Relaxed structures from a DFT study of one Cr atom on free-standing monolayer 1T-SnS2 with one S vacancy in the upper face

They can include metastable forms and reference structures, such as a clean host or a free molecule. Learned potentials proposed many of the starting structures, and made any amorphous part.

A slab (CrS31Sn16, net moment 2 μB), relaxed in r2SCAN+rVV10:
48
Lattice="14.6204 0 0 -7.3102 12.6617 0 0 0 17" pbc="T T F"
S 5.164 11.638 6.592
S 7.343 8.119 6.86
S 3.637 8.429 7.137
S -5.487 11.599 7.061
S 1.696 11.67 7.132
S 5.439 5.165 7.234
S 7.294 2.144 7.282
S 1.831 5.282 7.35
S 9.179 5.274 7.332
S -3.66 8.476 7.312
S -0.03 8.451 7.254
S -1.887 11.643 7.267
S 11.088 2.094 7.41
S 0.053 2.249 7.374
S -1.834 5.302 7.381
Sn 7.051 10.442 7.399
S 3.519 2.044 7.49
Sn 3.606 10.652 8.424
Sn 5.462 7.334 8.507
Sn 9.144 1.081 8.713
Sn 7.324 4.231 8.739
Sn 1.815 7.415 8.717
Sn 9.162 7.445 8.747
Sn -0.022 10.575 8.686
Sn 5.474 1.067 8.796
Sn 3.635 4.228 8.838
Sn -1.824 7.415 8.797
Sn -3.676 10.603 8.764
Sn 12.938 1.028 8.917
Sn 0 4.249 8.854
Sn 10.991 4.223 8.85
Sn 1.725 1.096 9.092
S 5.776 9.841 9.647
Cr 7.45 11.572 9.905
S 7.255 6.477 10.096
S 1.922 9.551 10.06
S -5.559 9.683 10.141
S 3.537 12.532 10.125
S 7.339 0.02 10.171
S 5.519 3.226 10.248
S 9.115 3.187 10.24
S 3.745 6.466 10.159
S -1.8 9.532 10.201
S 0.02 6.39 10.256
S 10.923 6.396 10.269
S -3.495 12.595 10.324
S -1.82 3.195 10.351
S 1.854 3.326 10.408

A slab (CrS31Sn16), relaxed in r2SCAN+rVV10:
48
Lattice="14.6204 0 0 -7.3102 12.6617 0 0 0 17" pbc="T T F"
S 0.017 2.254 6.878
S -0.016 8.445 6.926
S -5.361 11.571 6.877
S 1.725 11.648 6.949
S 3.754 2.181 6.965
S -1.827 5.289 6.992
S 1.861 5.277 6.954
S 3.629 8.352 6.952
S -3.655 8.456 6.991
S -1.822 11.656 6.953
S 11.03 2.132 7.113
S 7.385 2.157 7.065
S 5.548 5.339 7.066
S 9.153 5.298 7.055
S 7.348 8.506 7.114
S 5.255 11.489 7.125
Sn 1.929 1.128 8.325
Sn 3.368 10.4 8.327
Sn 0.047 4.301 8.435
Sn -1.815 7.407 8.421
Sn 1.794 7.354 8.408
Sn -3.574 10.573 8.435
Sn -0.056 10.559 8.406
Sn 5.537 1.087 8.479
Sn 12.963 1.356 8.479
Sn 3.698 4.272 8.48
Sn 7.343 4.254 8.547
Sn 10.983 4.28 8.525
Sn 9.186 7.392 8.525
Sn 7.645 10.569 8.477
Sn 9.185 1.06 8.563
Sn 5.498 7.445 8.567
Cr 5.519 11.64 9.429
S 3.703 0.001 9.906
S 1.84 3.226 9.907
S 3.634 6.343 9.941
S 0.015 6.357 9.908
S 1.702 9.438 9.884
S -1.808 9.517 9.907
S -0.011 12.658 9.939
S 5.494 3.186 9.959
S 9.182 3.2 10.006
S -1.754 3.361 10.004
S -3.621 6.365 9.967
S 7.351 6.371 10.007
S -5.288 9.484 10.003
S 5.137 9.447 10.123
S 3.427 12.408 10.12

A slab (CrS31Sn16, net moment 2 μB), relaxed in r2SCAN+rVV10:
48
Lattice="14.6204 0 0 -7.3102 12.6617 0 0 0 17" pbc="T T F"
S -5.352 11.327 6.595
S 3.918 2.309 6.861
S 0.007 2.123 7.058
S -3.644 8.307 7.132
S -1.809 11.607 7.138
S 7.428 2.137 7.233
S -1.828 5.217 7.265
S 1.801 5.264 7.309
S 5.465 5.322 7.331
S 9.117 5.255 7.281
S 0.008 8.421 7.252
S 1.822 11.616 7.348
Sn 2.051 0.897 7.402
S 3.637 8.432 7.38
S 7.264 8.566 7.411
S 5.339 11.592 7.373
S 11.091 2.036 7.487
Sn -3.717 10.469 8.426
Sn 5.539 1.073 8.507
Sn 3.593 4.224 8.746
Sn 7.295 4.237 8.738
Sn -1.836 7.366 8.685
Sn 9.113 7.388 8.712
Sn -0.017 10.536 8.716
Sn 9.144 1.044 8.836
Sn -0.033 4.188 8.761
Sn 10.96 4.217 8.793
Sn 1.802 7.386 8.796
Sn 5.468 7.417 8.85
Sn 3.633 10.547 8.852
Sn 7.262 10.699 8.919
Sn 12.811 0.958 9.087
S 3.211 0.091 9.649
Cr 0.876 0.673 9.906
S 1.704 3.014 10.138
S 5.384 3.054 10.095
S -5.31 9.467 10.126
S -1.921 9.561 10.06
S 7.151 0.02 10.159
S 9.069 3.176 10.246
S -0.044 6.348 10.199
S 7.304 6.31 10.239
S 10.935 6.355 10.169
S -1.849 3.347 10.32
S 3.62 6.272 10.268
S 1.769 9.495 10.255
S 5.453 9.497 10.351
S 3.508 12.616 10.405

A slab (CrS31Sn16, net moment 2 μB), relaxed in r2SCAN+rVV10:
48
Lattice="14.6204 0 0 -7.3102 12.6617 0 0 0 17" pbc="T T F"
Cr 1.779 1.08 6.807
S -5.407 11.447 6.845
S 7.31 8.251 6.924
S 3.811 2.178 6.99
S -0.122 2.28 7.042
S 7.362 2.099 7.144
S 9.168 5.222 7.122
S 5.476 5.251 7.103
S -3.63 8.428 7.093
S 3.654 8.449 7.106
S 0.006 8.464 7.13
S -1.805 11.611 7.107
S 1.849 11.632 7.14
S 5.501 11.633 7.054
S -1.843 5.308 7.176
S 1.804 5.268 7.158
S 11.01 2.101 7.251
Sn 7.314 10.368 8.159
Sn 5.462 7.345 8.537
Sn 9.155 7.355 8.52
Sn -3.636 10.561 8.534
Sn 5.474 1.06 8.567
Sn 9.154 1.064 8.649
Sn 3.638 4.189 8.566
Sn 7.312 4.207 8.583
Sn -1.825 7.405 8.602
Sn 1.832 7.402 8.596
Sn 0.024 10.558 8.594
Sn 3.683 10.569 8.568
Sn 10.965 4.242 8.664
Sn -0.023 4.266 8.666
Sn 12.827 1.095 8.757
Sn 1.434 0.876 9.481
S 5.603 9.539 9.91
S 9.036 9.595 9.881
S 5.466 3.164 10.036
S 3.673 6.321 10.037
S 7.309 6.355 10.003
S -1.842 9.512 10.039
S 7.293 0.005 10.057
S 9.114 3.187 10.106
S 0.007 6.383 10.087
S 10.917 6.402 10.073
S 1.865 9.509 10.052
S -3.585 12.585 10.127
S 3.623 12.598 10.133
S -1.851 3.333 10.188
S 1.825 3.261 10.193

A slab (CrS31Sn16, net moment 2 μB), relaxed in r2SCAN+rVV10:
48
Lattice="14.6204 0 0 -7.3102 12.6617 0 0 0 17" pbc="T T F"
S -6.314 12.093 6.747
Cr 13.462 0.675 6.824
S 3.888 2.249 6.755
S 0.232 2.509 6.783
S -3.614 8.117 6.753
S 7.311 8.179 6.754
S 5.258 11.215 6.781
S -1.521 11.742 6.753
S 7.517 2.082 7.007
S 9.271 5.12 7.007
S 5.529 5.255 6.963
S 0.047 8.42 6.997
S -1.772 5.236 7.098
S 1.886 5.334 7.083
S 3.639 8.37 7.082
S 1.895 11.588 7.098
S 11.391 1.871 7.387
Sn -3.688 10.576 7.958
Sn 2.043 1.302 8.051
Sn 7.209 10.25 8.05
Sn 5.568 1.028 8.322
Sn 9.209 7.334 8.322
Sn 7.39 4.181 8.45
Sn 3.74 4.261 8.449
Sn 5.495 7.301 8.448
Sn -1.838 7.422 8.414
Sn -0.031 10.552 8.414
Sn 9.195 0.982 8.599
Sn 11.063 4.216 8.6
Sn 0.042 4.301 8.593
Sn 1.836 7.387 8.553
Sn 3.612 10.484 8.592
Sn 12.941 0.976 9.531
S 3.548 0.127 9.624
S 8.979 9.534 9.624
S -1.982 9.591 9.71
S 1.878 3.077 9.867
S 5.522 3.107 9.855
S 7.386 6.335 9.855
S -3.662 6.399 9.934
S 5.589 9.506 9.866
S -0.057 12.642 9.934
S 9.238 3.114 9.982
S 3.727 6.296 9.996
S -0.013 6.423 10.002
S 1.746 9.471 10.002
S -1.78 3.388 10.253
S 3.491 12.518 10.253

A slab (CrS31Sn16), relaxed in r2SCAN+rVV10:
48
Lattice="14.6204 0 0 -7.3102 12.6617 0 0 0 17" pbc="T T F"
S -0.014 2.227 6.878
S -3.612 8.321 6.948
S 0.032 8.421 6.934
S -1.703 11.628 6.948
S 5.373 11.558 6.878
S 10.894 2.15 6.985
S -1.846 5.252 6.96
S 1.84 5.266 6.995
S 3.669 8.433 6.995
S 1.838 11.632 6.96
S 3.607 2.104 7.112
S 7.254 2.13 7.069
S 5.483 5.274 7.057
S 9.091 5.313 7.069
S 7.29 8.484 7.112
S -5.232 11.46 7.097
Sn -3.352 10.376 8.309
Sn 12.717 1.098 8.356
Sn -0.034 4.273 8.44
Sn -1.78 7.329 8.414
Sn 1.831 7.383 8.425
Sn 0.072 10.537 8.414
Sn 3.592 10.552 8.44
Sn 9.102 1.063 8.489
Sn 1.665 1.321 8.471
Sn 7.293 4.229 8.549
Sn 10.939 4.246 8.489
Sn 3.651 4.252 8.524
Sn 5.452 7.372 8.524
Sn 6.997 10.557 8.471
Sn 5.451 1.036 8.563
Sn 9.137 7.421 8.563
Cr -5.478 11.603 9.411
S -1.827 3.207 9.92
S -3.621 6.324 9.944
S 0.002 6.336 9.912
S -1.702 9.423 9.884
S 1.823 9.49 9.912
S 0.023 12.634 9.944
S 3.618 12.639 9.92
S 5.453 3.172 10.005
S 9.139 3.163 9.966
S 1.767 3.325 10.001
S 3.636 6.341 9.966
S 7.289 6.352 10.005
S 5.313 9.466 10.001
S -5.151 9.412 10.122
S -3.417 12.415 10.122

A slab (CrS31Sn16), relaxed in r2SCAN+rVV10:
48
Lattice="14.6204 0 0 -7.3102 12.6617 0 0 0 17" pbc="T T F"
S -5.196 11.56 6.236
S -3.547 8.13 6.256
S 7.246 8.371 6.368
S 5.259 11.744 6.45
S 0.055 8.391 6.536
S 3.602 8.437 6.538
S -1.696 11.735 6.472
S 10.97 2.126 6.649
S 9.13 5.238 6.576
S 5.453 5.261 6.633
S 1.808 11.669 6.586
S 7.26 2.113 6.659
S -1.752 5.117 6.692
S 3.586 2.177 6.814
S 1.825 5.21 6.77
Sn -3.454 10.286 7.364
Sn 7.062 10.492 7.584
Sn 9.129 7.412 7.9
Sn -1.761 7.303 7.963
Sn 5.452 7.371 7.991
Sn 3.572 10.522 7.999
Sn 0.007 10.562 7.992
Sn 9.029 1.092 8.107
Sn 7.292 4.243 8.087
Sn 10.962 4.263 8.116
Sn 1.838 7.369 8.078
Sn 5.316 1.126 8.164
Sn 12.585 1.052 8.185
Sn 3.678 4.184 8.209
S 0.445 1.096 8.295
Sn 0.082 4.221 8.479
Cr -5.568 11.834 8.463
S -5.191 9.618 9.23
S -1.91 9.54 9.253
S -3.68 6.441 9.449
S 5.494 9.56 9.362
S 7.355 6.465 9.457
S 1.799 9.513 9.504
S -0.087 12.655 9.534
S 9.136 3.196 9.559
S -0.042 6.479 9.63
S 3.721 6.451 9.553
S 3.597 12.587 9.586
S 12.631 3.088 9.715
S 5.564 3.223 9.662
S 3.54 0.029 9.786
S 2.046 3.716 10.173
Sn 1.522 1.35 10.764

A slab (CrS31Sn16), relaxed in r2SCAN+rVV10:
48
Lattice="14.6204 0 0 -7.3102 12.6617 0 0 0 17" pbc="T T F"
S 7.333 8.3 6.503
S 3.763 2.163 6.565
S 5.559 5.301 6.609
S -3.661 8.463 6.637
S 5.454 11.6 6.629
S -5.552 11.739 6.634
S 0.08 2.142 6.66
S 7.448 2.124 6.678
S 9.212 5.229 6.688
S -1.853 5.303 6.684
S 1.835 5.264 6.676
S -0.012 8.474 6.675
S 3.656 8.46 6.684
S -1.848 11.641 6.663
S 1.823 11.629 6.72
S 11.125 2.045 6.873
Cr 1.927 1.176 7.825
Sn 7.296 10.407 7.763
Sn 5.535 1.13 8.023
Sn 3.741 4.228 7.995
Sn -0.034 4.198 8.095
Sn 7.369 4.223 8.133
Sn -1.824 7.408 8.136
Sn 1.826 7.391 8.137
Sn 5.48 7.373 8.096
Sn 9.166 7.363 8.09
Sn -3.722 10.595 8.053
Sn 9.216 1.051 8.239
Sn 11.015 4.198 8.223
Sn -0.008 10.57 8.157
Sn 3.659 10.585 8.172
Sn 13.042 1.013 8.361
S 3.426 0.09 9.435
S 1.814 3.009 9.496
S 5.485 3.187 9.549
S 5.594 9.538 9.507
S 9.022 9.589 9.477
S 7.226 0.034 9.595
S 0.018 6.325 9.576
S 3.684 6.279 9.559
S -3.67 6.396 9.613
S 7.323 6.36 9.561
S -1.888 9.544 9.568
S 1.828 9.483 9.612
S 9.142 3.192 9.672
S -1.783 3.335 9.745
S 3.582 12.573 9.739
Sn 1.005 0.738 10.497

A slab (CrS31Sn16), relaxed in r2SCAN+rVV10:
48
Lattice="14.6204 0 0 -7.3102 12.6617 0 0 0 17" pbc="T T F"
S 3.834 2.215 6.789
S 0.019 2.096 6.87
S 1.821 5.245 6.935
S -1.854 5.26 6.947
S -3.684 8.43 6.949
S -0.042 8.42 6.907
S 5.276 11.49 6.891
S -5.486 11.633 6.872
S -1.86 11.619 6.937
S 7.403 2.131 7.031
S 5.546 5.349 7.03
S 3.65 8.368 6.997
S 1.759 11.643 6.998
S 11.021 2.057 7.128
S 9.145 5.283 7.052
S 7.29 8.521 7.129
Sn 2.029 1.173 8.058
Sn 5.542 1.062 8.404
Sn 12.92 1.067 8.438
Sn -0.017 4.241 8.405
Sn 3.688 4.272 8.402
Sn -1.837 7.383 8.391
Sn 1.788 7.367 8.401
Sn -3.648 10.53 8.407
Sn -0.038 10.53 8.403
Sn 3.541 10.488 8.391
Sn 7.384 10.659 8.441
Sn 7.335 4.237 8.51
Sn 10.988 4.227 8.52
Sn 9.153 7.406 8.521
Sn 9.16 1.033 8.574
Sn 5.473 7.419 8.572
S 3.541 0.058 9.765
S 1.818 3.041 9.763
S 5.451 3.15 9.884
S -1.765 3.29 9.943
S -3.627 6.349 9.929
S -0.003 6.321 9.867
S 3.601 6.279 9.926
S 1.73 9.442 9.856
S -5.347 9.492 9.945
S -1.839 9.501 9.868
S -0.074 12.645 9.928
S 9.148 3.171 9.992
S 7.317 6.341 9.992
Cr 5.578 11.663 10.086
S 5.101 9.351 10.21
S 3.338 12.408 10.211

A slab (CrS31Sn16, net moment 2 μB), relaxed in r2SCAN+rVV10:
48
Lattice="14.6204 0 0 -7.3102 12.6617 0 0 0 17" pbc="T T F"
S -5.433 11.496 6.82
S 7.336 8.214 6.892
S 3.736 2.132 7.049
S -0.11 2.287 6.965
S 5.448 11.601 6.974
S 9.189 5.132 7.122
S 5.497 5.211 7.106
S -1.858 5.281 7.15
S 1.84 5.304 7.089
S -3.671 8.412 7.087
S 3.656 8.44 7.057
S -0.014 8.465 7.084
S -1.804 11.625 7.106
S 1.825 11.625 7.135
S 7.349 2.069 7.188
S 11.137 1.988 7.361
Sn 7.29 10.383 8.034
Sn 1.739 1.214 8.161
Sn 9.16 7.257 8.466
Sn 1.826 7.399 8.535
Sn 5.463 7.351 8.502
Sn -3.652 10.555 8.474
Sn 3.678 10.557 8.527
Sn 5.48 1.046 8.626
Sn 7.326 4.168 8.613
Sn 0.001 4.255 8.578
Sn 3.646 4.253 8.581
Sn -1.815 7.38 8.579
Sn 0.008 10.538 8.584
Sn 9.199 1.018 8.69
Sn 11.022 4.15 8.685
Sn 13.037 0.937 8.923
S 5.612 9.534 9.848
S 8.97 9.731 9.88
S 1.84 3.229 9.987
S 0.021 6.358 10.03
S 3.692 6.366 10.02
S 7.327 6.359 9.983
S 10.921 6.37 10.05
S -1.866 9.474 10.001
S 1.856 9.475 10.01
S 5.457 3.169 10.063
S 9.137 3.156 10.129
S -3.634 12.496 10.11
S -0.023 12.628 10.084
S -1.758 3.284 10.18
Cr -6.051 12.242 10.151
S 3.622 12.525 10.156

A slab (CrS31Sn16, net moment 2 μB), relaxed in r2SCAN+rVV10:
48
Lattice="14.6204 0 0 -7.3102 12.6617 0 0 0 17" pbc="T T F"
S 10.776 2.258 6.687
S -5.24 11.549 6.705
S 5.443 11.678 6.658
S -0.041 2.204 6.778
S 1.847 11.653 6.84
S 7.213 2.173 6.925
S -1.824 5.324 6.884
S 1.857 5.3 6.918
S 9.089 5.362 6.946
S 7.308 8.376 6.898
S 0.036 8.462 6.872
S 3.681 8.469 6.917
S -1.785 11.67 6.917
S 5.45 5.289 6.994
S -3.644 8.46 6.968
S 3.5 2.053 7.151
Sn 7.412 10.698 7.799
Sn 12.641 1.256 7.907
Sn 9.091 1.11 8.289
Sn 0.011 4.235 8.334
Sn 10.952 4.306 8.327
Sn 0.019 10.578 8.329
Sn 3.642 10.593 8.309
Sn 7.284 4.259 8.425
Sn -1.797 7.417 8.373
Sn 1.822 7.41 8.37
Sn 5.462 7.406 8.448
Sn -3.581 10.601 8.392
Sn 5.46 1.083 8.464
Sn 3.61 4.216 8.478
Sn 9.17 7.424 8.463
Sn 1.704 0.98 8.749
S 11.165 0.101 9.622
S 12.771 3.09 9.696
S 7.407 0.034 9.822
S 9.171 3.182 9.795
S -0.005 6.349 9.82
S -1.746 9.523 9.824
S 1.821 9.568 9.794
S 5.498 3.202 9.925
S -3.618 6.301 9.867
S 3.626 6.358 9.877
S 7.318 6.394 9.91
S 1.758 3.345 9.969
S 5.179 9.451 10.02
S -3.471 12.578 9.991
S -5.15 9.402 10.08
Cr 7.326 10.154 10.342

A slab (CrS31Sn16, net moment 2 μB), relaxed in r2SCAN+rVV10:
48
Lattice="14.6204 0 0 -7.3102 12.6617 0 0 0 17" pbc="T T F"
S 10.851 2.198 6.504
S 0.08 1.978 6.639
S 3.751 2.173 6.569
S 7.367 2.161 6.61
S -1.813 5.257 6.64
S 5.457 11.583 6.626
S 1.843 5.237 6.666
S 5.559 5.386 6.679
S 9.131 5.362 6.689
S -3.646 8.404 6.688
S 0.018 8.41 6.679
S 3.668 8.421 6.72
S -1.836 11.615 6.68
S 1.841 11.595 6.686
S -5.415 11.661 6.662
S 7.33 8.607 6.872
Cr 1.981 1.079 7.829
Sn 12.657 1.112 7.764
Sn 5.531 1.123 7.999
Sn 3.743 4.227 8.025
Sn 9.123 1.056 8.096
Sn 0.001 4.136 8.059
Sn 7.339 4.268 8.135
Sn 10.956 4.254 8.09
Sn -1.809 7.375 8.14
Sn -3.694 10.531 8.1
Sn 0.001 10.544 8.141
Sn 1.837 7.366 8.16
Sn 9.141 7.437 8.226
Sn 5.515 7.453 8.24
Sn 3.683 10.535 8.172
Sn 7.392 10.783 8.355
S 1.787 2.919 9.441
S 3.507 0.064 9.501
S 11.056 0.072 9.508
S 12.81 3.015 9.479
S 7.279 0.049 9.562
S 5.5 3.155 9.551
S 9.166 3.158 9.562
S 3.64 6.239 9.597
S -3.61 6.283 9.616
S 0.009 6.252 9.572
S -1.827 9.511 9.581
S 1.815 9.5 9.614
S 7.332 6.32 9.673
S -5.319 9.448 9.747
S 5.368 9.476 9.739
Sn 1.13 0.497 10.496

A slab (CrS31Sn16), relaxed in r2SCAN+rVV10:
48
Lattice="14.6204 0 0 -7.3102 12.6617 0 0 0 17" pbc="T T F"
S 0.004 2.27 6.926
S -5.479 11.466 6.85
S 5.495 11.466 6.851
S 7.319 2.161 7.142
S -1.848 5.289 7.123
S 1.864 5.289 7.124
S -3.673 8.441 7.1
S 3.69 8.441 7.101
S 0.008 8.461 7.059
S -1.814 11.664 7.087
S 1.831 11.663 7.087
S 3.621 2.105 7.239
S 11.019 2.103 7.24
S 5.502 5.278 7.154
S 9.136 5.278 7.154
S 7.319 8.47 7.22
Cr 0.009 0.064 7.523
Sn 0.008 4.234 8.549
Sn -1.816 7.421 8.544
Sn 1.832 7.421 8.545
Sn -3.676 10.593 8.483
Sn 0.009 10.566 8.526
Sn 3.693 10.594 8.485
Sn 5.518 1.08 8.605
Sn 9.121 1.08 8.605
Sn 7.319 4.244 8.645
Sn 3.678 4.263 8.625
Sn 10.959 4.263 8.625
Sn 5.479 7.384 8.622
Sn 9.158 7.384 8.622
Sn 7.318 10.439 8.782
Sn 1.95 1.143 8.87
Sn 12.689 1.143 8.872
S 7.319 0.01 10.047
S 0.008 6.356 10.004
S -1.833 9.536 9.975
S 1.849 9.536 9.976
S 5.491 3.185 10.096
S 9.147 3.185 10.096
S -1.806 3.29 10.15
S 1.822 3.289 10.148
S -3.64 6.362 10.069
S 3.657 6.362 10.07
S 7.319 6.351 10.103
S -5.387 9.51 10.109
S 5.404 9.51 10.11
S -3.56 12.6 10.122
S 3.576 12.599 10.123

A slab (S31Sn16), relaxed in r2SCAN+rVV10:
47
Lattice="14.6204 0 0 -7.3102 12.6617 0 0 0 17" pbc="T T F"
S 0.004 2.299 6.949
S 7.319 8.267 6.928
S -5.518 11.638 7.023
S 5.534 11.638 7.024
S 5.468 5.228 7.108
S 9.17 5.227 7.107
S -1.841 5.338 7.103
S 1.858 5.338 7.103
S -3.666 8.484 7.087
S 0.008 8.501 7.099
S 3.683 8.484 7.088
S -1.83 11.644 7.115
S 1.847 11.644 7.116
S 3.572 2.078 7.185
S 7.319 2.102 7.151
S 11.067 2.077 7.186
Sn 7.318 10.357 8.203
Sn 0.008 4.28 8.529
Sn 5.467 7.35 8.524
Sn 9.17 7.351 8.524
Sn 1.639 1.085 8.613
Sn 5.448 1.07 8.613
Sn 9.19 1.07 8.613
Sn 13 1.085 8.615
Sn 3.629 4.213 8.592
Sn 7.319 4.204 8.583
Sn 11.008 4.213 8.593
Sn -1.821 7.434 8.559
Sn 1.838 7.434 8.56
Sn -3.672 10.602 8.551
Sn 0.009 10.587 8.579
Sn 3.689 10.602 8.553
S 5.602 9.56 9.913
S 9.035 9.56 9.912
S 3.587 0.001 10.047
S 11.049 0.001 10.048
S -3.655 6.369 10.028
S 0.008 6.386 10.013
S 3.672 6.369 10.029
S 7.319 6.357 9.992
S -1.849 9.534 10.023
S 1.865 9.534 10.024
S 7.319 0.013 10.055
S -1.775 3.24 10.072
S 1.792 3.239 10.071
S 5.475 3.185 10.062
S 9.162 3.185 10.062
